Relaxed surfaces of Pd6B (C2/c)

Miller indices refer to the conventional cell with roughly a = 4.9 Å, b = 8.5 Å, c = 9.4 Å, beta = 99.8°. A slab's termination, or an adsorbate's site, needn't be the most stable one. Unless it was free, the lattice is the bulk crystal's, which may come from another functional.

A (001) slab (4 B and 24 Pd atoms), relaxed in PBEsol:
28
Lattice="4.8894 0 0 -2.4311 4.2421 0 0 0 30.4863" pbc="T T F"
Pd 4.025 0.022 7.151
Pd 1.585 1.349 7.157
Pd -0.776 2.806 7.16
B 2.425 2.809 8.309
Pd 0.817 0.018 9.504
Pd 3.267 1.356 9.505
Pd 0.765 2.81 9.516
Pd 2.423 0.026 11.761
Pd -0.015 1.359 11.761
Pd 2.499 2.812 11.752
B 0.834 2.811 12.937
Pd 4.102 0.028 14.114
Pd 1.661 1.368 14.124
Pd -0.848 2.819 14.115
Pd 3.307 1.424 16.371
Pd 0.797 2.875 16.362
Pd -1.644 4.215 16.372
B 1.625 1.431 17.55
Pd -0.041 1.43 18.735
Pd 2.474 2.883 18.725
Pd 0.035 4.216 18.726
Pd 1.694 1.433 20.97
Pd -0.808 2.886 20.981
Pd 1.642 4.225 20.982
B 0.033 1.433 22.178
Pd 3.235 1.437 23.327
Pd 0.873 2.893 23.329
Pd -1.567 4.22 23.335

A (110) slab (6 B and 36 Pd atoms), relaxed in PBEsol:
42
Lattice="4.8894 0 0 -0.7987 9.3238 0 0 0 26.588" pbc="T T F"
Pd 2.768 6.338 7.281
Pd -0.395 8.723 7.557
Pd 2.028 1.629 7.866
Pd 3.72 3.984 8.211
Pd 0.444 6.193 8.593
B 3.642 7.354 8.755
Pd 1.979 8.552 8.919
Pd 4.542 1.43 9.222
B 2.865 2.6 9.407
Pd 1.181 3.768 9.573
Pd 2.82 5.961 10.045
Pd -0.394 8.31 10.38
Pd 2.021 1.223 10.703
Pd 3.706 3.535 11.047
Pd 0.384 5.781 11.35
Pd 2.058 8.109 11.689
Pd 4.472 1.025 12.016
Pd 1.264 3.356 12.369
Pd 2.909 5.569 12.785
B 1.222 6.73 12.964
Pd -0.444 7.907 13.132
Pd 2.103 0.789 13.456
B 0.438 1.966 13.624
Pd 3.64 3.128 13.803
Pd 0.396 5.341 14.219
Pd 2.077 7.671 14.572
Pd 4.491 0.588 14.899
Pd 1.275 2.916 15.238
Pd 2.843 5.162 15.541
Pd -0.362 7.474 15.885
Pd 2.053 0.386 16.208
Pd 3.729 2.736 16.543
Pd 0.479 4.928 17.015
B 3.684 6.096 17.181
Pd 2.007 7.266 17.366
Pd 4.57 0.145 17.669
B 2.907 1.342 17.833
Pd 1.216 2.504 17.995
Pd 2.829 4.713 18.377
Pd -0.368 7.068 18.722
Pd 1.256 9.298 19.031
Pd 3.78 2.359 19.307

A (101) slab (12 B and 72 Pd atoms), relaxed in PBEsol:
84
Lattice="8.4608 0 0 0 11.2796 0 0 0 24.397" pbc="T T F"
B 4.921 0.715 7.174
Pd 6.379 2.143 7.206
Pd 3.494 2.158 7.22
Pd 0.732 4.905 7.213
Pd 6.326 4.924 7.231
Pd 3.534 4.971 7.154
B 7.77 6.355 7.174
Pd 0.737 7.798 7.22
Pd 6.313 7.783 7.206
Pd 3.499 10.545 7.213
Pd 0.696 10.61 7.154
Pd 6.365 10.564 7.231
Pd 0.711 2.123 7.284
Pd 3.519 7.763 7.284
Pd 7.768 3.537 9.15
Pd 4.923 9.176 9.15
Pd 2.153 0.746 9.183
Pd 4.932 0.709 9.249
Pd 7.715 0.76 9.197
Pd 2.081 3.496 9.196
Pd 4.987 3.491 9.187
B 3.542 4.941 9.161
Pd 7.759 6.348 9.249
Pd 2.077 6.386 9.183
Pd 4.976 6.4 9.197
Pd 2.149 9.135 9.196
Pd 7.704 9.131 9.187
B 0.688 10.581 9.161
Pd 3.537 2.128 11.15
Pd 0.693 7.768 11.15
Pd 0.752 2.07 11.2
Pd 6.317 2.082 11.216
B 7.777 3.528 11.202
Pd 3.535 4.934 11.234
Pd 0.753 4.983 11.202
Pd 6.31 4.97 11.189
Pd 3.478 7.709 11.2
Pd 6.374 7.721 11.216
B 4.914 9.168 11.202
Pd 0.695 10.574 11.234
Pd 3.477 10.623 11.202
Pd 6.381 10.609 11.189
Pd 2.08 0.67 13.208
Pd 4.983 0.656 13.195
Pd 7.766 0.706 13.163
B 3.547 2.112 13.195
Pd 7.767 3.512 13.247
Pd 2.086 3.558 13.181
Pd 4.983 3.57 13.197
Pd 2.15 6.31 13.208
Pd 4.926 6.345 13.163
Pd 7.708 6.296 13.195
B 0.683 7.751 13.195
Pd 2.144 9.198 13.181
Pd 4.924 9.151 13.247
Pd 7.709 9.21 13.197
Pd 0.702 4.931 15.148
Pd 3.528 10.571 15.148
B 7.773 0.699 15.236
Pd 0.757 2.149 15.21
Pd 3.538 2.103 15.247
Pd 6.312 2.144 15.201
Pd 3.484 4.88 15.2
Pd 6.384 4.893 15.214
B 4.919 6.339 15.236
Pd 0.693 7.743 15.247
Pd 3.474 7.789 15.21
Pd 6.38 7.784 15.201
Pd 0.746 10.519 15.2
Pd 6.308 10.533 15.214
Pd 4.942 3.517 17.113
Pd 7.75 9.157 17.113
Pd 2.096 0.716 17.166
Pd 4.962 0.735 17.184
Pd 7.765 0.669 17.243
Pd 2.148 3.497 17.191
Pd 7.724 3.481 17.177
B 0.691 4.924 17.223
Pd 4.927 6.309 17.243
Pd 2.135 6.355 17.166
Pd 7.729 6.375 17.184
Pd 2.082 9.137 17.191
Pd 4.967 9.121 17.177
B 3.54 10.564 17.223

A (13-3) slab (12 B and 72 Pd atoms), relaxed in PBEsol:
84
Lattice="8.4843 0 0 2.8848 11.305 0 0 0 24.3733" pbc="T T F"
Pd 2.865 1.362 7.231
Pd 8.455 1.391 7.212
B 1.436 2.802 7.179
Pd 2.874 4.24 7.235
Pd 5.684 4.246 7.158
Pd 8.491 4.253 7.241
Pd 2.896 7.048 7.224
Pd 8.479 7.06 7.22
B 9.931 8.489 7.199
Pd 5.706 9.845 7.159
Pd 2.899 9.91 7.243
Pd 8.514 9.946 7.229
Pd 5.656 1.428 7.294
Pd 5.689 7.05 7.323
Pd 1.446 5.659 9.143
Pd 1.367 0.038 9.191
Pd 4.28 0.033 9.2
Pd 7.064 0.004 9.154
Pd 4.224 2.788 9.187
Pd 7.125 2.781 9.193
B 5.687 4.237 9.162
Pd 4.222 5.68 9.195
Pd 7.152 5.682 9.195
Pd 4.242 8.444 9.199
Pd 7.162 8.447 9.195
B 5.7 9.896 9.166
Pd 1.431 2.826 9.254
Pd 9.939 8.484 9.262
Pd 2.83 1.402 11.141
Pd 5.697 7.063 11.125
B 7.061 0.013 11.209
Pd 5.622 1.466 11.198
Pd 8.525 1.451 11.211
Pd 2.896 4.191 11.188
Pd 5.685 4.241 11.231
Pd 8.472 4.205 11.18
B 1.454 5.642 11.185
Pd 2.901 7.099 11.2
Pd 8.489 7.1 11.202
Pd 2.916 9.865 11.192
Pd 5.704 9.885 11.231
Pd 8.496 9.867 11.198
Pd 7.08 2.83 13.143
Pd 9.946 8.491 13.142
Pd 7.068 0.008 13.249
B 2.827 1.429 13.188
Pd 1.386 2.88 13.185
Pd 4.293 2.866 13.193
Pd 4.241 5.62 13.163
Pd 7.143 5.605 13.175
Pd 1.451 5.669 13.233
B 5.704 7.058 13.164
Pd 4.25 8.511 13.181
Pd 7.155 8.509 13.175
Pd 4.265 11.277 13.174
Pd 7.161 11.276 13.171
Pd 2.85 4.245 15.119
Pd 5.711 9.892 15.112
Pd 2.835 1.412 15.23
Pd 5.614 1.389 15.179
Pd 8.544 1.391 15.178
B 7.079 2.834 15.211
Pd 5.641 4.29 15.18
Pd 8.541 4.283 15.186
Pd 2.915 7.034 15.183
Pd 8.486 7.038 15.173
Pd 5.701 7.067 15.219
B 9.951 8.481 15.208
Pd 2.924 9.932 15.174
Pd 8.489 9.929 15.178
Pd 1.385 0.023 17.149
Pd 7.077 0.021 17.05
Pd 1.407 2.831 17.138
Pd 4.275 2.818 17.132
Pd 7.11 5.643 17.079
Pd 9.9 5.709 17.143
Pd 7.137 8.43 17.144
Pd 4.267 8.466 17.131
Pd 4.287 0.011 17.153
Pd 7.082 2.825 17.215
B 2.845 4.269 17.194
Pd 4.311 5.68 17.161
Pd 9.944 8.531 17.214
B 5.72 9.887 17.174
